Relaxed structures from a DFT study of these cases:
- an O vacancy with added NH near the interface of amorphous Al2O3 on bixbyite In2O3(001)
- an O vacancy near the interface of amorphous Al2O3 on bixbyite In2O3(001)

They can include metastable forms and reference structures, such as a clean host or a free molecule. Learned potentials proposed many of the starting structures, and made any amorphous part.

A periodic cell (Al44HIn48NO137, charge +2, net moment 2 μB), relaxed in HSE06:
231
Lattice="10.1571 0 0 0 10.1571 0 0 0 26.5713" pbc="T T T"
O 6.454 4.026 0.154
O 1.973 4.499 0.292
O 3.889 9.514 0.369
In 2.703 7.811 0.964
In 7.889 2.722 1.114
In 0.104 4.975 1.103
In 0.231 9.868 1.078
In 5.316 0.601 1.246
In 7.634 7.786 1.156
In 2.729 2.795 1.266
In 5.387 5.461 1.292
O 9.333 1.272 2.1
O 1.219 6.455 2.148
O 6.335 9.123 2.137
O 4.214 4.069 2.245
O 4.03 6.822 2.342
O 1.733 9.2 2.419
O 8.756 4.157 2.486
O 6.823 6.376 2.538
O 9.096 8.695 2.481
O 3.692 1.363 2.56
O 6.521 1.762 2.628
O 1.394 3.656 2.7
In 7.846 0.157 3.319
In 2.675 5.273 3.315
In 0.504 7.789 3.644
In 9.996 2.698 3.679
In 5.541 7.798 3.666
In 4.945 2.708 3.76
In 2.688 0.182 3.991
In 7.82 5.255 4.061
O 1.372 1.727 4.836
O 6.466 3.715 4.832
O 9.135 6.837 4.808
O 4.032 8.76 4.767
O 8.766 1.301 4.868
O 3.685 4.173 4.913
O 1.756 6.388 4.886
O 6.814 9.227 4.859
O 6.345 6.474 5.237
O 1.278 9.137 5.21
O 4.125 1.37 5.281
O 9.23 4.064 5.264
In 0.178 0.524 6.201
In 2.713 2.74 6.204
In 7.803 2.728 6.214
In 5.243 4.937 6.221
In 0.186 5.618 6.207
In 2.697 7.811 6.204
In 7.779 7.814 6.19
In 5.256 10.001 6.194
O 6.364 1.396 7.183
O 1.302 4.088 7.202
O 4.129 6.477 7.202
O 9.208 9.154 7.173
O 1.745 1.32 7.579
O 9.142 1.754 7.628
O 6.817 4.161 7.561
O 8.758 6.406 7.556
O 6.44 8.784 7.627
O 3.674 9.236 7.551
O 4.048 3.703 7.671
O 1.365 6.85 7.651
In 7.783 0.202 8.365
In 2.718 5.283 8.401
In 0.53 2.736 8.716
In 5.601 2.752 8.742
In 4.891 7.833 8.727
In 9.973 7.827 8.728
In 2.714 0.213 9.08
In 7.79 5.294 9.065
O 9.157 3.719 9.81
O 6.83 1.326 9.926
O 4.057 1.783 9.933
O 6.431 6.876 9.874
O 1.353 8.808 9.873
O 8.742 9.267 9.931
O 1.762 4.167 9.973
O 3.661 6.421 9.965
O 1.288 1.414 10.349
O 6.396 4.122 10.316
O 9.2 6.492 10.332
O 4.122 9.199 10.323
In 7.835 2.757 11.205
In 0.209 4.942 11.214
In 7.748 7.848 11.249
In 0.152 10.038 11.249
In 5.246 0.58 11.27
In 2.711 2.737 11.312
In 5.256 5.661 11.262
In 2.698 7.866 11.259
O 4.165 4.097 12.21
O 1.264 6.471 12.309
O 6.325 9.209 12.273
O 9.242 1.429 12.369
O 8.86 4.157 12.513
O 6.481 1.844 12.597
O 9.109 8.816 12.613
O 6.736 6.481 12.698
O 4.032 6.957 12.685
O 1.673 9.222 12.653
O 3.636 1.372 12.84
O 1.454 3.703 12.781
In 7.773 0.204 13.371
In 2.783 5.343 13.38
In 0.4 7.763 13.738
In 4.964 2.754 13.769
In 10.075 2.759 13.855
In 7.949 5.322 13.945
In 5.479 7.952 13.866
In 2.523 0.135 14.218
O 8.822 7.011 14.748
N 6.704 3.811 14.895
O 4.083 4.471 14.884
O 4.131 9.174 14.941
O 7.007 9.123 15.011
O 1.012 1.371 15.069
O 5.752 1.365 15.232
H 7.336 3.062 15.15
O 9.277 4.151 15.211
O 2.039 6.233 15.195
O 8.671 0.896 15.264
O 5.64 6.343 15.526
O 1.054 8.824 15.465
Al 8.023 8.021 15.939
Al 10.132 0.091 16.099
Al 4.641 0.236 16.104
Al 7.141 0.713 16.161
Al 5.73 4.668 16.246
O 3.25 1.205 16.323
O 1.528 3.818 16.305
Al 2.964 4.898 16.258
Al 10.119 4.718 16.637
Al 1.527 7.275 16.623
Al 1.801 2.063 16.767
O 9.055 9.022 16.97
O 10.127 6.439 17.086
O 4.422 4.008 17.223
O 6.984 7.454 17.238
O 7.241 4.794 17.301
O 5.915 10.018 17.285
O 0.592 0.966 17.546
O 7.339 1.855 17.567
O 2.715 6.101 17.558
O 9.591 3.829 18.145
O 1.347 8.345 18.106
Al 7.836 3.383 18.268
Al 7.475 6.189 18.377
Al 9.75 8.106 18.42
O 2.248 2.764 18.471
Al 5.848 8.225 18.517
O 4.17 8.5 18.538
Al 3.981 3.11 18.663
Al 6.454 0.8 18.806
Al 0.697 0.623 19.314
O 4.866 1.688 19.33
Al 0.82 3.52 19.284
Al 2.78 5.792 19.269
O 6.075 6.558 19.343
Al 2.659 8.675 19.273
O 8.783 6.891 19.41
O 6.782 9.34 19.526
O 9.653 9.475 19.645
O 6.845 3.85 19.651
O 2.359 0.186 19.83
O 3.957 4.505 19.764
O 1.363 5.004 19.98
O 7.618 1.365 20.115
O 0.167 2.128 20.145
O 2.436 7.217 20.3
Al 5.946 5.379 20.683
Al 8.165 9.808 20.696
Al 3.912 0.956 20.824
Al 6.524 2.565 20.966
Al 8.563 6.788 21.263
O 4.505 6.135 21.531
Al 9.268 2.222 21.624
O 3.145 2.472 21.569
Al 3.827 4.253 21.587
O 5.532 1.224 21.741
O 7.376 5.625 21.702
Al 1.645 6.213 21.672
O 5.533 3.897 21.785
O 7.827 8.352 21.797
O 3.77 9.471 21.798
O 9.171 0.492 22.04
O 10.055 6.189 22.027
O 7.788 2.935 22.133
Al 4.033 7.674 22.239
O 0.144 3.385 22.485
O 2.38 4.702 22.464
Al 1.814 2.845 22.785
O 1.506 0.966 22.941
O 2.404 7.382 22.863
Al 6.994 4.226 23.13
Al 2.955 10.14 23.223
Al 0.028 0.077 23.428
Al 10.001 4.962 23.405
Al 6.937 8.329 23.395
Al 5.736 1.201 23.493
O 5.223 7.794 23.579
O 0.135 8.579 23.977
O 6.926 10.059 23.994
O 4.121 0.929 24.137
O 6.178 2.749 24.172
O 8.477 4.702 24.179
O 6.172 5.417 24.168
O 0.915 5.88 24.547
O 7.974 7.421 24.457
O 1.666 3.211 24.556
Al 1.777 7.719 24.569
O 2.509 9.367 24.685
O 9.522 1.089 24.785
Al 4.864 6.377 24.897
O 4.109 4.596 25.194
Al 2.342 4.907 25.215
Al 7.525 5.842 25.265
Al 7.955 0.392 25.387
Al 9.47 7.817 25.424
O 3.157 6.817 25.485
Al 0.5 2.3 25.573
Al 5.269 3.297 25.577
Al 3.245 0.502 25.764
O 6.049 6.73 26.303
O 0.903 8.094 26.346
O 8.641 9.191 26.328
O 4.232 2.04 26.44
O 1.614 1.215 26.529
O 6.97 1.201 26.53
O 9.61 3.26 26.563
O 8.819 6.376 26.554

A periodic cell (Al44HIn48NO137, charge +3, net moment 1 μB), relaxed in HSE06:
231
Lattice="10.1571 0 0 0 10.1571 0 0 0 26.5713" pbc="T T T"
O 8.784 6.357 0.001
O 6.623 4.14 0.068
O 2.083 4.521 0.236
O 3.904 9.421 0.362
In 2.648 7.808 1.036
In 7.965 2.736 1.137
In 0.176 4.968 1.071
In 0.223 9.861 1.068
In 2.767 2.787 1.24
In 7.661 7.776 1.197
In 5.305 0.555 1.288
In 5.362 5.467 1.256
O 9.343 1.275 2.079
O 1.23 6.454 2.147
O 6.353 9.117 2.144
O 4.267 4.037 2.208
O 4.021 6.803 2.339
O 1.719 9.21 2.422
O 8.807 4.171 2.479
O 6.805 6.356 2.522
O 9.111 8.701 2.485
O 3.702 1.346 2.562
O 6.546 1.762 2.596
O 1.421 3.66 2.648
In 7.861 0.164 3.34
In 2.697 5.261 3.326
In 10.03 2.715 3.687
In 0.508 7.788 3.67
In 5.549 7.785 3.683
In 4.97 2.7 3.763
In 2.697 0.186 4.01
In 7.832 5.252 4.055
O 1.391 1.74 4.831
O 6.487 3.71 4.822
O 9.137 6.836 4.803
O 4.038 8.757 4.758
O 8.791 1.313 4.856
O 3.707 4.166 4.891
O 1.764 6.388 4.877
O 6.822 9.225 4.855
O 6.36 6.47 5.23
O 1.29 9.143 5.211
O 4.142 1.37 5.277
O 9.248 4.068 5.255
In 0.193 0.531 6.212
In 2.732 2.742 6.215
In 7.82 2.735 6.222
In 5.26 4.937 6.225
In 0.194 5.62 6.219
In 2.708 7.811 6.212
In 7.789 7.814 6.201
In 5.267 10.003 6.205
O 6.379 1.401 7.178
O 1.318 4.09 7.198
O 4.141 6.478 7.196
O 9.218 9.158 7.168
O 3.683 9.24 7.546
O 1.759 1.323 7.574
O 9.157 1.758 7.623
O 6.831 4.166 7.556
O 8.768 6.408 7.553
O 1.374 6.853 7.646
O 6.449 8.787 7.624
O 4.065 3.708 7.66
In 7.793 0.207 8.37
In 2.73 5.287 8.406
In 0.541 2.743 8.723
In 5.614 2.757 8.748
In 4.899 7.837 8.734
In 9.982 7.832 8.734
In 2.724 0.218 9.084
In 7.799 5.3 9.071
O 9.166 3.724 9.809
O 6.84 1.333 9.925
O 4.065 1.792 9.931
O 6.44 6.881 9.873
O 1.362 8.814 9.871
O 8.751 9.271 9.928
O 1.77 4.174 9.971
O 3.67 6.428 9.963
O 1.296 1.42 10.344
O 6.403 4.129 10.314
O 9.208 6.499 10.331
O 4.129 9.206 10.32
In 7.843 2.765 11.21
In 0.218 4.949 11.218
In 0.158 10.048 11.249
In 5.252 0.588 11.272
In 2.718 2.745 11.315
In 5.265 5.669 11.268
In 2.704 7.873 11.261
In 7.753 7.855 11.252
O 4.17 4.107 12.213
O 1.269 6.48 12.315
O 6.329 9.218 12.274
O 9.251 1.439 12.37
O 8.869 4.166 12.514
O 6.487 1.854 12.599
O 9.112 8.825 12.611
O 6.74 6.493 12.699
O 4.036 6.968 12.688
O 1.676 9.231 12.651
O 3.64 1.38 12.838
O 1.46 3.712 12.784
In 7.78 0.215 13.368
In 2.787 5.354 13.385
In 0.401 7.775 13.739
In 4.966 2.763 13.768
In 10.079 2.771 13.86
In 7.959 5.335 13.941
In 5.477 7.969 13.87
In 2.522 0.145 14.213
O 8.826 7.024 14.753
N 6.712 3.833 14.89
O 4.083 4.479 14.89
O 4.128 9.198 14.946
O 7.008 9.142 15.012
O 1.023 1.383 15.077
H 7.326 3.069 15.138
O 5.75 1.384 15.238
O 9.278 4.162 15.22
O 2.044 6.244 15.208
O 8.675 0.912 15.264
O 5.619 6.369 15.531
O 1.052 8.835 15.47
Al 8.023 8.037 15.937
Al 10.132 0.105 16.103
Al 4.636 0.26 16.109
Al 7.141 0.726 16.156
Al 5.719 4.684 16.23
O 1.522 3.835 16.318
Al 2.961 4.914 16.265
O 3.259 1.235 16.366
Al 10.115 4.736 16.645
Al 1.523 7.29 16.626
Al 1.797 2.081 16.774
O 9.051 9.037 16.975
O 10.12 6.457 17.101
O 4.42 4.034 17.227
O 6.979 7.471 17.237
O 7.231 4.806 17.295
O 5.914 10.027 17.287
O 0.581 0.991 17.553
O 7.337 1.87 17.568
O 2.701 6.106 17.579
O 1.339 8.356 18.112
O 9.587 3.861 18.171
Al 7.827 3.402 18.266
Al 7.453 6.201 18.368
Al 9.741 8.107 18.416
O 2.241 2.792 18.487
Al 5.843 8.248 18.504
Al 3.981 3.117 18.648
O 4.166 8.52 18.553
Al 6.455 0.808 18.798
Al 0.685 0.644 19.314
O 4.87 1.707 19.335
Al 0.82 3.543 19.3
Al 2.81 5.812 19.286
O 6.055 6.572 19.342
Al 2.646 8.692 19.268
O 8.763 6.887 19.416
O 6.781 9.35 19.527
O 9.653 9.485 19.645
O 6.826 3.873 19.651
O 2.35 0.207 19.822
O 3.975 4.505 19.771
O 1.398 5.01 20.044
O 7.619 1.377 20.11
O 0.171 2.152 20.172
O 2.453 7.235 20.316
Al 5.898 5.368 20.653
Al 8.167 9.817 20.681
Al 3.885 0.959 20.804
Al 6.503 2.562 20.944
Al 8.514 6.77 21.252
O 4.465 6.115 21.536
Al 9.245 2.234 21.63
O 3.116 2.467 21.573
Al 3.797 4.242 21.595
O 5.515 1.208 21.723
Al 1.593 6.167 21.664
O 5.501 3.879 21.791
O 7.278 5.666 21.753
O 7.849 8.359 21.789
O 3.734 9.473 21.78
O 9.147 0.506 22.049
O 9.992 6.142 22.025
O 7.771 2.981 22.094
Al 3.952 7.672 22.155
O 2.384 4.69 22.542
O 0.113 3.366 22.563
Al 1.799 2.826 22.801
O 2.331 7.38 22.825
O 1.492 0.94 22.97
Al 6.893 4.214 23.102
Al 2.94 10.112 23.224
Al 10.156 0.062 23.427
Al 9.884 4.953 23.423
Al 6.971 8.338 23.363
Al 5.726 1.158 23.461
O 5.223 7.865 23.495
O 0.069 8.558 23.987
O 6.938 10.047 23.996
O 6.218 2.695 24.133
O 4.128 0.872 24.151
O 8.325 4.708 24.177
O 5.907 5.335 24.247
O 0.847 5.83 24.546
O 7.869 7.34 24.48
Al 1.723 7.668 24.538
O 1.732 3.161 24.572
O 2.519 9.291 24.676
O 9.528 1.079 24.802
Al 4.912 6.691 24.851
Al 2.372 4.883 25.11
O 4.198 4.304 25.301
O 3.182 6.657 25.291
Al 7.943 0.423 25.386
Al 7.416 5.726 25.389
Al 9.4 7.774 25.418
Al 0.544 2.265 25.562
Al 5.492 3.068 25.677
Al 3.259 0.425 25.765
O 6.001 6.793 26.308
O 0.901 8.027 26.322
O 8.608 9.198 26.327
O 6.921 1.345 26.447
O 1.647 1.171 26.522
O 4.29 1.943 26.486
O 9.678 3.264 26.543

A periodic cell (Al44HIn48NO137, charge -1, net moment 1 μB), relaxed in r2SCAN:
231
Lattice="10.1571 0 0 0 10.1571 0 0 0 26.5713" pbc="T T T"
O 6.5 4.05 0.095
O 1.958 4.516 0.248
O 3.884 9.476 0.329
In 2.675 7.776 0.947
In 7.876 2.702 1.109
In 0.088 4.963 1.083
In 7.607 7.761 1.139
In 0.212 9.84 1.06
In 5.29 0.578 1.243
In 2.708 2.796 1.231
In 5.353 5.442 1.256
O 9.313 1.252 2.076
O 1.201 6.449 2.127
O 6.31 9.104 2.12
O 4.205 4.037 2.215
O 4.008 6.799 2.319
O 1.722 9.177 2.394
O 3.661 1.344 2.531
O 8.736 4.143 2.468
O 6.797 6.347 2.513
O 9.077 8.668 2.453
O 6.504 1.752 2.607
O 1.365 3.648 2.664
In 7.825 0.13 3.321
In 2.658 5.256 3.315
In 0.478 7.769 3.647
In 9.975 2.683 3.679
In 5.515 7.77 3.667
In 4.918 2.684 3.761
In 2.661 0.163 3.986
In 7.79 5.232 4.057
O 3.995 8.733 4.748
O 1.348 1.712 4.821
O 6.442 3.687 4.82
O 9.101 6.819 4.793
O 6.786 9.2 4.846
O 8.741 1.278 4.86
O 3.655 4.147 4.897
O 1.725 6.365 4.874
O 9.207 4.038 5.25
O 6.314 6.446 5.227
O 1.244 9.119 5.198
O 4.095 1.344 5.268
In 0.15 0.502 6.22
In 2.68 2.714 6.222
In 7.773 2.704 6.228
In 5.215 4.91 6.238
In 0.153 5.594 6.221
In 2.667 7.787 6.214
In 7.751 7.787 6.207
In 5.223 9.974 6.206
O 6.33 1.371 7.179
O 1.262 4.056 7.203
O 4.094 6.449 7.196
O 9.181 9.126 7.176
O 3.636 9.216 7.542
O 1.711 1.289 7.578
O 9.109 1.736 7.638
O 6.792 4.133 7.556
O 8.727 6.366 7.55
O 1.335 6.828 7.649
O 6.407 8.756 7.622
O 4.016 3.671 7.671
In 7.748 0.173 8.397
In 2.676 5.252 8.435
In 0.492 2.713 8.758
In 5.561 2.711 8.772
In 4.858 7.8 8.75
In 9.946 7.793 8.76
In 2.671 0.175 9.102
In 7.76 5.255 9.088
O 6.407 6.83 9.841
O 6.783 1.283 9.943
O 4.007 1.743 9.937
O 9.106 3.669 9.872
O 1.321 8.769 9.897
O 8.716 9.23 9.939
O 1.702 4.141 9.986
O 3.63 6.387 9.971
O 6.36 4.069 10.309
O 9.183 6.446 10.333
O 4.082 9.16 10.319
O 1.242 1.376 10.358
In 5.187 0.541 11.323
In 2.669 2.697 11.341
In 7.776 2.709 11.269
In 0.121 4.887 11.3
In 5.244 5.608 11.288
In 2.676 7.828 11.295
In 7.715 7.81 11.265
In 0.113 10.012 11.304
O 4.125 4.039 12.181
O 6.265 9.138 12.242
O 1.217 6.443 12.345
O 9.176 1.387 12.4
O 6.415 1.808 12.644
O 6.802 6.4 12.613
O 9.09 8.774 12.643
O 1.341 3.66 12.749
O 8.718 4.134 12.656
O 4.017 6.885 12.69
O 1.68 9.204 12.674
O 3.602 1.305 12.861
In 7.672 0.127 13.423
In 2.715 5.284 13.373
In 0.418 7.772 13.801
In 4.867 2.716 13.894
In 9.989 2.757 13.93
In 5.494 7.772 13.932
H 7.147 3.367 14.051
In 7.929 5.445 14.157
In 2.554 0.076 14.296
O 3.772 4.265 14.817
O 8.953 7.069 14.925
O 6.969 8.974 14.894
N 6.751 3.513 14.976
O 1.062 1.444 15.105
O 4.111 9.005 15.051
O 8.685 1.087 15.233
O 5.765 1.167 15.227
O 9.411 4.269 15.3
O 6.104 6.199 15.264
O 2.115 6.314 15.25
O 1.104 8.931 15.469
Al 7.223 1.895 15.819
Al 7.994 8.131 15.983
Al 4.739 0.098 16.132
Al 10.137 0.19 16.114
Al 6.051 4.742 16.183
O 3.332 1.161 16.299
Al 3.056 4.96 16.283
O 1.613 3.893 16.461
Al 1.914 2.106 16.742
Al 0.079 4.814 16.731
Al 1.687 7.351 16.662
O 9.138 9.088 16.971
O 4.671 4.088 17.094
O 0.139 6.537 17.235
O 7.467 4.874 17.366
O 7.067 7.617 17.376
O 0.627 1.098 17.551
O 7.298 2.036 17.576
O 2.881 6.153 17.632
O 5.565 9.881 17.618
O 1.48 8.534 18.036
O 9.764 3.946 18.311
Al 8 3.476 18.388
Al 7.59 6.312 18.391
Al 9.882 8.126 18.377
O 2.471 2.775 18.48
Al 4.194 3.205 18.537
Al 5.858 8.286 18.6
Al 6.515 0.798 18.74
O 4.148 8.003 19.014
Al 0.761 0.7 19.28
Al 1.101 3.586 19.345
O 5.024 1.818 19.384
Al 3.371 6.229 19.393
O 6.207 6.58 19.394
Al 2.603 8.723 19.376
O 8.896 6.943 19.453
O 4.295 4.568 19.641
O 6.824 9.393 19.622
O 9.756 9.524 19.635
O 6.941 3.901 19.707
O 2.463 0.277 19.775
O 7.725 1.43 20.055
O 0.305 2.193 20.166
O 1.887 4.872 20.252
O 2.097 7.318 20.296
Al 5.947 5.302 20.586
Al 8.246 9.824 20.674
Al 3.937 1.022 20.771
Al 6.493 2.562 20.909
O 4.289 6.26 21.211
Al 8.568 6.774 21.254
Al 3.688 4.246 21.405
O 3.105 2.482 21.508
Al 9.263 2.265 21.555
Al 1.662 6.162 21.639
O 5.54 1.22 21.732
O 7.309 5.669 21.727
O 5.448 3.939 21.773
O 7.908 8.362 21.805
O 3.743 9.494 21.766
O 9.177 0.538 22.023
O 10.053 6.108 21.997
O 7.761 2.949 22.099
Al 3.994 7.718 22.193
O 0.15 3.387 22.496
O 2.5 4.68 22.686
Al 1.832 2.86 22.808
O 1.501 0.974 22.932
O 2.4 7.356 22.855
Al 6.939 4.236 23.079
Al 2.941 10.153 23.195
Al 6.951 8.29 23.346
Al 0.016 0.081 23.402
Al 9.955 4.949 23.401
Al 5.74 1.186 23.476
O 5.225 7.745 23.482
O 0.11 8.573 23.942
O 6.913 10.023 23.973
O 4.118 0.92 24.113
O 6.167 2.736 24.152
O 8.43 4.665 24.164
O 6.125 5.397 24.152
O 7.954 7.364 24.432
O 0.856 5.873 24.548
Al 1.756 7.71 24.537
O 1.665 3.153 24.586
O 2.496 9.358 24.649
O 9.503 1.063 24.776
Al 4.834 6.358 24.884
Al 2.334 4.876 25.139
O 4.114 4.586 25.287
Al 7.484 5.783 25.27
Al 7.936 0.36 25.371
O 3.138 6.81 25.428
Al 9.45 7.768 25.389
Al 0.48 2.261 25.571
Al 5.278 3.278 25.569
Al 3.237 0.482 25.744
O 6.02 6.738 26.275
O 0.884 8.069 26.306
O 8.616 9.151 26.293
O 4.231 2.017 26.42
O 1.606 1.179 26.513
O 6.946 1.188 26.499
O 9.594 3.236 26.543
O 8.794 6.341 26.537

A periodic cell (Al44HIn48NO137), relaxed in r2SCAN:
231
Lattice="10.1571 0 0 0 10.1571 0 0 0 26.5713" pbc="T T T"
O 6.493 4.03 0.126
O 1.96 4.529 0.253
O 3.878 9.474 0.344
In 2.675 7.768 0.938
In 7.876 2.693 1.113
In 0.084 4.965 1.065
In 7.598 7.754 1.134
In 0.211 9.831 1.058
In 5.289 0.574 1.244
In 2.704 2.797 1.22
In 5.338 5.432 1.242
O 9.312 1.238 2.091
O 1.194 6.436 2.137
O 6.306 9.095 2.131
O 4.199 4.034 2.226
O 4.001 6.791 2.326
O 1.716 9.164 2.406
O 3.657 1.339 2.538
O 8.742 4.133 2.476
O 6.788 6.334 2.517
O 9.07 8.655 2.467
O 6.504 1.737 2.624
O 1.369 3.632 2.672
In 7.823 0.115 3.32
In 2.652 5.243 3.307
In 0.476 7.756 3.646
In 9.975 2.669 3.672
In 5.516 7.752 3.659
In 4.911 2.671 3.756
In 2.661 0.147 3.979
In 7.787 5.214 4.05
O 1.342 1.694 4.823
O 6.44 3.669 4.823
O 9.104 6.796 4.804
O 3.999 8.712 4.752
O 8.742 1.259 4.868
O 3.652 4.133 4.899
O 1.726 6.348 4.881
O 6.79 9.176 4.851
O 6.315 6.424 5.229
O 1.248 9.101 5.205
O 4.091 1.322 5.27
O 9.203 4.02 5.257
In 0.151 0.484 6.215
In 2.678 2.695 6.209
In 7.774 2.681 6.225
In 5.22 4.886 6.231
In 0.153 5.573 6.221
In 2.667 7.768 6.214
In 7.75 7.755 6.203
In 5.22 9.946 6.198
O 6.335 1.34 7.156
O 1.264 4.035 7.199
O 4.102 6.428 7.192
O 9.184 9.098 7.167
O 3.639 9.189 7.545
O 1.717 1.262 7.571
O 6.796 4.105 7.559
O 8.725 6.342 7.57
O 6.402 8.715 7.616
O 9.109 1.716 7.655
O 4.02 3.647 7.654
O 1.331 6.805 7.651
In 7.75 0.119 8.374
In 2.697 5.236 8.419
In 0.514 2.678 8.753
In 5.546 2.675 8.757
In 4.861 7.775 8.763
In 9.941 7.769 8.768
In 2.672 0.15 9.104
In 7.744 5.23 9.104
O 6.748 1.206 9.882
O 4 1.72 9.929
O 9.143 3.653 9.912
O 6.412 6.805 9.867
O 1.323 8.737 9.896
O 8.713 9.182 9.939
O 1.74 4.105 9.952
O 3.634 6.37 9.966
O 6.368 4.019 10.3
O 4.08 9.139 10.316
O 1.247 1.345 10.354
O 9.176 6.401 10.353
In 7.793 2.558 11.149
In 0.202 4.897 11.225
In 5.259 5.586 11.313
In 2.687 7.816 11.312
In 7.714 7.785 11.32
In 0.125 9.967 11.323
In 5.156 0.51 11.352
In 2.668 2.664 11.363
O 4.089 4.051 12.161
O 1.21 6.436 12.337
O 6.259 9.11 12.251
O 9.189 1.343 12.368
O 6.425 1.763 12.566
O 1.221 3.671 12.685
O 6.81 6.362 12.66
O 4.019 6.869 12.69
O 9.098 8.749 12.662
O 1.698 9.191 12.682
O 8.457 3.919 12.757
O 3.624 1.345 12.862
H 7.715 3.547 13.313
In 7.652 0.135 13.449
In 2.691 5.281 13.386
In 0.42 7.752 13.847
In 4.993 2.811 13.871
In 9.982 2.71 13.979
In 5.47 7.77 13.972
In 2.573 0.105 14.303
In 7.812 5.446 14.332
O 3.677 4.211 14.806
N 6.736 3.638 14.939
O 8.915 7.078 14.946
O 6.963 8.983 14.904
O 4.133 9.064 15.031
O 1.097 1.458 15.112
O 5.825 1.211 15.185
O 8.707 1.16 15.206
O 2.086 6.345 15.239
O 9.469 4.309 15.268
O 5.942 6.249 15.372
O 1.106 8.957 15.467
Al 7.24 2.055 15.76
Al 8.001 8.178 16.007
Al 4.789 0.158 16.107
Al 10.154 0.22 16.124
Al 6.001 4.738 16.234
O 3.364 1.191 16.308
Al 3.053 4.967 16.292
O 1.611 3.912 16.506
Al 0.08 4.835 16.745
Al 1.691 7.366 16.683
Al 1.946 2.128 16.767
O 9.148 9.134 16.973
O 4.601 4.107 17.112
O 0.135 6.563 17.24
O 7.465 4.907 17.377
O 7.094 7.654 17.399
O 7.309 2.079 17.546
O 0.643 1.123 17.555
O 2.885 6.189 17.627
O 5.59 9.913 17.598
O 1.474 8.56 18.042
O 9.759 3.971 18.325
Al 7.995 3.5 18.397
Al 7.588 6.336 18.408
Al 9.878 8.152 18.386
O 2.464 2.777 18.514
Al 4.177 3.22 18.563
Al 5.865 8.325 18.594
Al 6.534 0.835 18.715
O 4.154 8.043 19.009
Al 0.765 0.723 19.288
O 5.031 1.842 19.392
Al 1.092 3.601 19.363
Al 3.426 6.28 19.383
O 6.192 6.604 19.395
Al 2.6 8.743 19.379
O 8.896 6.966 19.466
O 6.823 9.43 19.622
O 9.755 9.548 19.641
O 6.93 3.931 19.713
O 4.284 4.595 19.652
O 2.463 0.292 19.792
O 7.732 1.467 20.041
O 0.3 2.208 20.179
O 1.879 4.851 20.314
O 2.111 7.318 20.283
Al 5.942 5.326 20.598
Al 8.241 9.85 20.674
Al 3.943 1.035 20.778
Al 6.487 2.581 20.905
O 4.299 6.29 21.217
Al 8.568 6.796 21.262
Al 3.672 4.261 21.415
O 3.108 2.489 21.528
Al 9.26 2.285 21.562
Al 1.661 6.177 21.633
O 5.547 1.234 21.736
O 7.304 5.694 21.741
O 5.441 3.958 21.782
O 7.904 8.383 21.81
O 3.748 9.507 21.779
O 9.165 0.557 22.032
O 10.053 6.129 22.008
O 7.756 2.97 22.099
Al 3.997 7.736 22.204
O 0.152 3.398 22.517
O 2.518 4.69 22.741
Al 1.835 2.867 22.823
O 1.494 0.982 22.947
O 2.398 7.367 22.854
Al 6.932 4.249 23.079
Al 2.939 0.01 23.202
Al 6.948 8.301 23.347
Al 0.007 0.088 23.402
Al 9.953 4.965 23.403
Al 5.739 1.196 23.478
O 5.223 7.751 23.502
O 0.112 8.582 23.954
O 6.906 10.028 23.985
O 4.118 0.927 24.126
O 6.17 2.74 24.165
O 8.43 4.677 24.17
O 6.121 5.399 24.17
O 7.952 7.378 24.441
Al 1.757 7.715 24.531
O 1.673 3.147 24.608
O 0.849 5.888 24.566
O 2.499 9.361 24.656
O 9.499 1.059 24.791
Al 4.836 6.374 24.89
Al 2.338 4.875 25.128
O 4.122 4.6 25.337
Al 7.491 5.796 25.262
Al 7.932 0.355 25.377
O 3.138 6.822 25.436
Al 9.455 7.771 25.391
Al 0.477 2.254 25.574
Al 5.279 3.278 25.578
Al 3.237 0.478 25.748
O 6.027 6.745 26.291
O 0.881 8.08 26.326
O 8.615 9.148 26.309
O 4.231 2.013 26.434
O 1.601 1.175 26.531
O 6.949 1.174 26.521
O 8.795 6.34 26.544
O 9.596 3.226 26.558
